Relaxed crystal structures

CuGa2AsTe2 (Cm), relaxed in r2SCAN+rVV10:
{"group": "Cm", "cell": {"a": 13.862, "b": 4.134, "c": 5.916, "beta": 115.62}, "sites": [["Cu", "2a", 0, 0, 0], ["Ga", "2a", 0.3135, 0, 0.293], ["Ga", "2a", 0.6541, 0, 0.6917], ["As", "2a", 0.1498, 0, 0.912], ["Te", "2a", 0.492, 0, 0.2413], ["Te", "2a", 0.8261, 0, 0.5901]]}
